Relaxed surfaces of BiCu3Te4 (P-43m)

Miller indices refer to the conventional cell with roughly a = 6.2 Å. A slab's termination, or an adsorbate's site, needn't be the most stable one. Unless it was free, the lattice is the bulk crystal's, which may come from another functional.

A (111) slab (3 Bi, 9 Cu and 12 Te atoms), relaxed in RPBE with the first 8 atoms held:
24
Lattice="8.8534 0 0 4.4267 7.6673 0 0 0 22.6844" pbc="T T F"
Te 8.853 2.816 10.844
Te 6.866 6.259 10.844
Te 10.841 6.259 10.844
Te 4.427 2.556 11.213
Bi 0 0 11.84
Cu 4.427 0 11.84
Cu 2.213 3.834 11.84
Cu 6.64 3.834 11.84
Te 1.978 1.142 7.229
Te 6.876 1.142 7.229
Te 4.427 5.383 7.229
Te 8.853 5.112 7.787
Cu 8.853 2.54 8.219
Bi 4.427 2.556 8.215
Cu 6.626 6.397 8.219
Cu 11.081 6.397 8.219
Te 4.427 0.097 14.471
Te 2.298 3.785 14.471
Te 6.556 3.785 14.471
Cu 2.198 1.269 14.929
Cu 6.656 1.269 14.929
Cu 4.427 5.13 14.929
Te 0 0 15.026
Bi 8.853 5.112 15.786

A (111) slab with H added as an adsorbate (3 Bi, 9 Cu, 1 H and 12 Te atoms), relaxed in RPBE with the first 12 atoms held:
25
Lattice="8.8534 0 0 4.4267 7.6673 0 0 0 22.6844" pbc="T T F"
Bi 8.853 5.112 5.649
Te 0 0 6.408
Cu 2.198 1.269 6.506
Cu 6.656 1.269 6.506
Cu 4.427 5.13 6.506
Te 4.427 0.097 6.963
Te 2.298 3.785 6.963
Te 6.556 3.785 6.963
Bi 0 0 9.594
Cu 4.427 0 9.594
Cu 2.213 3.834 9.594
Cu 6.64 3.834 9.594
Te 4.427 2.556 10.267
Te 8.854 2.801 10.6
Te 6.852 6.267 10.6
Te 10.854 6.267 10.597
Cu 8.861 2.492 13.234
Cu 6.588 6.428 13.234
Cu 11.128 6.425 13.229
Bi 4.424 2.554 13.257
Te 8.858 5.114 13.849
Te 6.871 1.15 14.248
Te 4.431 5.376 14.248
Te 1.988 1.148 14.265
H 8.86 5.115 15.536

A (111) slab with H added as an adsorbate (3 Bi, 9 Cu, 1 H and 12 Te atoms), relaxed in RPBE with the first 12 atoms held:
25
Lattice="8.8534 0 0 4.4267 7.6673 0 0 0 22.6844" pbc="T T F"
Bi 8.853 5.112 5.649
Te 0 0 6.408
Cu 2.198 1.269 6.506
Cu 6.656 1.269 6.506
Cu 4.427 5.13 6.506
Te 4.427 0.097 6.963
Te 2.298 3.785 6.963
Te 6.556 3.785 6.963
Bi 0 0 9.594
Cu 4.427 0 9.594
Cu 2.213 3.834 9.594
Cu 6.64 3.834 9.594
Te 4.431 2.558 10.258
Te 10.848 6.263 10.537
Te 8.848 2.807 10.623
Te 6.855 6.259 10.623
Cu 11.449 6.61 13
Bi 4.343 2.507 13.245
Cu 8.701 2.457 13.23
Cu 6.478 6.307 13.23
H 9.803 5.66 13.413
Te 1.887 1.09 14.131
Te 8.444 4.875 14.158
Te 6.759 1.111 14.333
Te 4.342 5.298 14.333

A (111) slab with H added as an adsorbate (3 Bi, 9 Cu, 1 H and 12 Te atoms), relaxed in RPBE with the first 12 atoms held:
25
Lattice="8.8534 0 0 4.4267 7.6673 0 0 0 22.6844" pbc="T T F"
Bi 8.853 5.112 5.649
Te 0 0 6.408
Cu 2.198 1.269 6.506
Cu 6.656 1.269 6.506
Cu 4.427 5.13 6.506
Te 4.427 0.097 6.963
Te 2.298 3.785 6.963
Te 6.556 3.785 6.963
Bi 0 0 9.594
Cu 4.427 0 9.594
Cu 2.213 3.834 9.594
Cu 6.64 3.834 9.594
Te 4.443 2.565 10.305
Te 8.849 2.808 10.593
Te 6.857 6.26 10.594
Te 10.848 6.263 10.58
Cu 8.751 2.591 13.226
Cu 6.613 6.275 13.225
Cu 10.999 6.349 13.17
Bi 4.837 2.786 13.267
Te 2.229 1.292 13.766
Te 8.825 5.097 13.772
Te 7.074 0.975 14.333
Te 4.378 5.626 14.332
H 2.344 1.356 15.445

A (111) slab (3 Bi, 9 Cu and 12 Te atoms), relaxed in RPBE with the first 12 atoms held:
24
Lattice="8.8534 0 0 4.4267 7.6673 0 0 0 22.6844" pbc="T T F"
Bi 8.853 5.112 5.649
Te 0 0 6.408
Cu 2.198 1.269 6.506
Cu 6.656 1.269 6.506
Cu 4.427 5.13 6.506
Te 4.427 0.097 6.963
Te 2.298 3.785 6.963
Te 6.556 3.785 6.963
Bi 0 0 9.594
Cu 4.427 0 9.594
Cu 2.213 3.834 9.594
Cu 6.64 3.834 9.594
Te 4.427 2.556 10.231
Te 8.853 2.812 10.601
Te 6.862 6.261 10.6
Te 10.846 6.262 10.604
Cu 8.85 2.538 13.226
Bi 4.425 2.554 13.23
Cu 6.624 6.395 13.225
Cu 11.095 6.404 13.231
Te 8.859 5.114 13.651
Te 1.979 1.143 14.227
Te 6.873 1.146 14.229
Te 4.43 5.378 14.23

A (111) slab with CO added as an adsorbate (3 Bi, 1 C, 9 Cu, 1 O and 12 Te atoms), relaxed in RPBE with the first 12 atoms held:
26
Lattice="8.8534 0 0 4.4267 7.6673 0 0 0 22.6844" pbc="T T F"
Te 1.978 1.142 5.979
Te 6.876 1.142 5.979
Te 4.427 5.383 5.979
Te 8.853 5.112 6.537
Cu 8.853 2.54 6.969
Bi 4.427 2.556 6.965
Cu 6.626 6.397 6.969
Cu 11.081 6.397 6.969
Te 8.853 2.816 9.594
Te 6.866 6.259 9.594
Te 10.841 6.259 9.594
Te 4.427 2.556 9.963
Cu 6.652 3.847 10.551
Cu 11.055 3.847 10.552
Cu 8.853 7.64 10.58
Bi 4.427 7.661 10.692
Te 4.427 0.091 13.222
Te 2.333 3.805 13.194
Te 6.523 3.803 13.193
Cu 2.173 1.282 13.653
Cu 6.681 1.28 13.652
Te 4.428 7.611 13.786
Cu 4.429 4.991 14.383
Bi 8.854 5.076 14.507
C 4.425 4.753 16.23
O 4.415 4.584 17.37

A (111) slab with CO added as an adsorbate (3 Bi, 1 C, 9 Cu, 1 O and 12 Te atoms), relaxed in RPBE with the first 12 atoms held:
26
Lattice="8.8534 0 0 4.4267 7.6673 0 0 0 22.6844" pbc="T T F"
Bi 8.853 5.112 5.649
Te 0 0 6.408
Cu 2.198 1.269 6.506
Cu 6.656 1.269 6.506
Cu 4.427 5.13 6.506
Te 4.427 0.097 6.963
Te 2.298 3.785 6.963
Te 6.556 3.785 6.963
Bi 0 0 9.594
Cu 4.427 0 9.594
Cu 2.213 3.834 9.594
Cu 6.64 3.834 9.594
Te 4.414 2.563 10.252
Te 8.829 2.771 10.546
Te 10.868 6.304 10.548
Te 7.024 6.168 10.75
Cu 8.488 2.729 13.168
Cu 10.742 6.628 13.17
Bi 4.141 2.728 13.292
Te 8.262 5.458 13.294
Te 6.567 1.329 14.287
Te 1.607 1.551 14.386
Te 3.889 5.505 14.394
Cu 6.288 6.598 14.76
C 6.777 6.302 16.559
O 7.051 6.133 17.66

A (111) slab (3 Bi, 9 Cu and 12 Te atoms), relaxed in RPBE with the first 12 atoms held:
24
Lattice="8.8534 0 0 4.4267 7.6673 0 0 0 22.6844" pbc="T T F"
Te 1.978 1.142 5.979
Te 6.876 1.142 5.979
Te 4.427 5.383 5.979
Te 8.853 5.112 6.537
Cu 8.853 2.54 6.969
Bi 4.427 2.556 6.965
Cu 6.626 6.397 6.969
Cu 11.081 6.397 6.969
Te 8.853 2.816 9.594
Te 6.866 6.259 9.594
Te 10.841 6.259 9.594
Te 4.427 2.556 9.963
Cu 6.657 3.841 10.546
Cu 11.05 3.84 10.545
Cu 8.853 7.647 10.565
Bi 0 -0.001 10.721
Te 4.427 0.092 13.206
Te 2.292 3.769 13.199
Te 6.562 3.769 13.199
Cu 2.19 1.255 13.71
Cu 6.663 1.255 13.71
Cu 4.427 5.103 13.709
Te 4.427 7.638 13.906
Bi 8.854 5.105 14.525
